Relaxed surfaces of ScThPt2 (Fm-3m)

Miller indices refer to the conventional cell with roughly a = 7.0 Å. A slab's termination, or an adsorbate's site, needn't be the most stable one. Unless it was free, the lattice is the bulk crystal's, which may come from another functional.

A (110) slab (12 Pt, 6 Sc and 6 Th atoms), relaxed in r2SCAN with the first 8 atoms held:
24
Lattice="4.9353 0 0 0 6.9795 0 0 0 27.9582" pbc="T T F"
Sc 0 0 12.745
Pt 2.468 1.745 12.745
Th 0 3.49 12.745
Pt 2.468 5.235 12.745
Th 2.468 0 15.213
Pt 0 1.745 15.213
Sc 2.468 3.49 15.213
Pt 0 5.235 15.213
Th 0 3.49 7.516
Sc 0 0 7.955
Pt 2.468 1.646 8.058
Pt 2.468 5.333 8.058
Pt 0 2.006 9.913
Pt 0 4.973 9.913
Sc 2.468 3.49 10.131
Th 2.468 0 10.371
Th 0 3.49 17.587
Sc 0 0 17.827
Pt 2.468 1.483 18.045
Pt 2.468 5.496 18.045
Pt 0 1.843 19.9
Pt 0 5.136 19.9
Sc 2.468 3.49 20.003
Th 2.468 0 20.442

A (111) slab (16 Pt, 8 Sc and 8 Th atoms), relaxed in r2SCAN with the first 14 atoms held:
32
Lattice="4.9353 0 0 0 8.5482 0 0 0 31.7386" pbc="T T F"
Pt 2.468 1.425 12.847
Pt 0 5.699 12.847
Th 0 0 13.854
Th 2.468 4.274 13.854
Pt 0 2.849 14.862
Pt 2.468 7.123 14.862
Sc 2.468 1.425 15.869
Sc 0 5.699 15.869
Pt 0 0 16.877
Pt 2.468 4.274 16.877
Th 0 2.849 17.884
Th 2.468 7.123 17.884
Pt 2.468 1.425 18.892
Pt 0 5.699 18.892
Sc 0 8.403 8.132
Pt 2.468 7.309 9.011
Pt 0 2.405 9.171
Th 0 5.347 9.538
Th 2.468 1.414 9.971
Pt 0 7.906 10.775
Pt 2.468 4.385 11.006
Sc 2.468 7.006 11.773
Sc 0 2.874 11.92
Sc 2.468 4.25 19.818
Sc 0 0.117 19.966
Pt 0 2.738 20.732
Pt 2.468 7.766 20.963
Th 0 5.71 21.768
Th 2.468 1.777 22.201
Pt 2.468 4.718 22.567
Pt 0 8.363 22.727
Sc 2.468 7.268 23.607

A (311) slab (28 Pt, 14 Sc and 14 Th atoms), relaxed in r2SCAN with the first 26 atoms held:
56
Lattice="8.5482 0 0 2.8494 9.4503 0 0 0 30.3509" pbc="T T F"
Sc 1.425 2.148 12.019
Sc 2.849 6.873 12.019
Pt 7.123 3.007 12.545
Pt 8.548 7.732 12.545
Th 4.274 3.866 13.071
Th 5.699 8.591 13.071
Pt 0 0 13.597
Pt 1.425 4.725 13.597
Sc 5.699 0.859 14.123
Sc 7.123 5.584 14.123
Pt 2.849 1.718 14.649
Pt 4.274 6.443 14.649
Th 8.548 2.577 15.175
Th 9.973 7.303 15.175
Pt 5.699 3.436 15.702
Pt 7.123 8.162 15.702
Sc 2.849 4.296 16.228
Sc 4.274 9.021 16.228
Pt 7.123 0.43 16.754
Pt 8.548 5.155 16.754
Th 4.274 1.289 17.28
Th 5.699 6.014 17.28
Pt 1.425 2.148 17.806
Pt 2.849 6.873 17.806
Sc 7.123 3.007 18.332
Sc 8.548 7.732 18.332
Sc 7.966 0.201 8.057
Th 2.677 1.907 8.678
Pt 6.76 5.64 8.693
Pt 5.445 0.957 8.813
Th 3.986 6.397 8.772
Pt 8.475 2.353 9.648
Pt 10.005 7.575 9.641
Sc 6.965 8.178 9.813
Pt 4.285 9.058 9.774
Sc 5.745 3.462 9.903
Pt 3.112 4.17 10.447
Th 8.671 5.155 10.732
Th 6.934 0.483 11.179
Pt 3.773 1.282 11.238
Pt 5.333 6.284 11.296
Pt 4.775 3.872 19.113
Pt 6.065 8.321 19.055
Th 1.615 4.672 19.172
Th 8.426 0 19.619
Pt 5.436 0.985 19.904
Sc 2.804 1.693 20.448
Sc 4.432 6.427 20.537
Pt 7.112 5.547 20.577
Pt 8.621 2.802 20.703
Pt 9.941 7.03 20.71
Pt 3.103 4.197 21.538
Th 7.412 8.208 21.579
Th 5.871 3.248 21.673
Pt 4.638 8.965 21.658
Sc 9.131 4.954 22.294

A (331) slab (28 Pt, 14 Sc and 14 Th atoms), relaxed in r2SCAN with the first 22 atoms held:
56
Lattice="9.8706 0 0 2.4676 10.7562 0 0 0 26.8285" pbc="T T F"
Pt 2.468 6.227 11.413
Pt 7.403 6.227 11.413
Th 4.935 4.529 11.813
Th 9.871 4.529 11.813
Pt 2.468 2.831 12.213
Pt 7.403 2.831 12.213
Sc 4.935 1.132 12.614
Sc 9.871 1.132 12.614
Pt 4.935 10.19 13.014
Pt 9.871 10.19 13.014
Th 2.468 8.492 13.414
Th 7.403 8.492 13.414
Pt 4.935 6.793 13.815
Pt 9.871 6.793 13.815
Sc 2.468 5.095 14.215
Sc 7.403 5.095 14.215
Pt 4.935 3.397 14.615
Pt 9.871 3.397 14.615
Th 2.468 1.698 15.015
Th 7.403 1.698 15.015
Pt 0 0 15.416
Pt 4.935 0 15.416
Sc 2.52 10.538 8.208
Th 7.447 7.49 8.384
Th 2.48 7.052 8.599
Pt 4.639 8.845 8.582
Pt 10.224 8.902 8.576
Pt 5.266 5.8 9.244
Pt 9.653 5.756 9.272
Sc 2.267 3.701 9.523
Sc 7.446 4.049 9.493
Pt 10.048 1.911 9.953
Pt 4.888 2.436 10.039
Th 7.146 0.526 10.116
Th 2.743 0.402 10.19
Pt 7.484 9.164 10.618
Pt 12.079 9.793 10.805
Sc 4.945 7.844 11.03
Sc 9.914 7.876 11.043
Sc 4.925 9.14 15.799
Sc 9.827 9.108 15.786
Pt 7.663 7.19 16.024
Pt 2.387 7.819 16.21
Th 4.66 5.826 16.639
Th 10.127 5.701 16.713
Pt 2.515 3.792 16.789
Pt 7.226 4.316 16.875
Sc 9.828 2.179 17.335
Sc 5.136 2.527 17.305
Pt 2.137 0.427 17.584
Pt 7.621 0.471 17.556
Pt 5.231 8.138 18.246
Th 7.391 9.932 18.229
Pt 9.517 8.082 18.253
Th 2.424 9.494 18.444
Sc 7.351 6.445 18.62
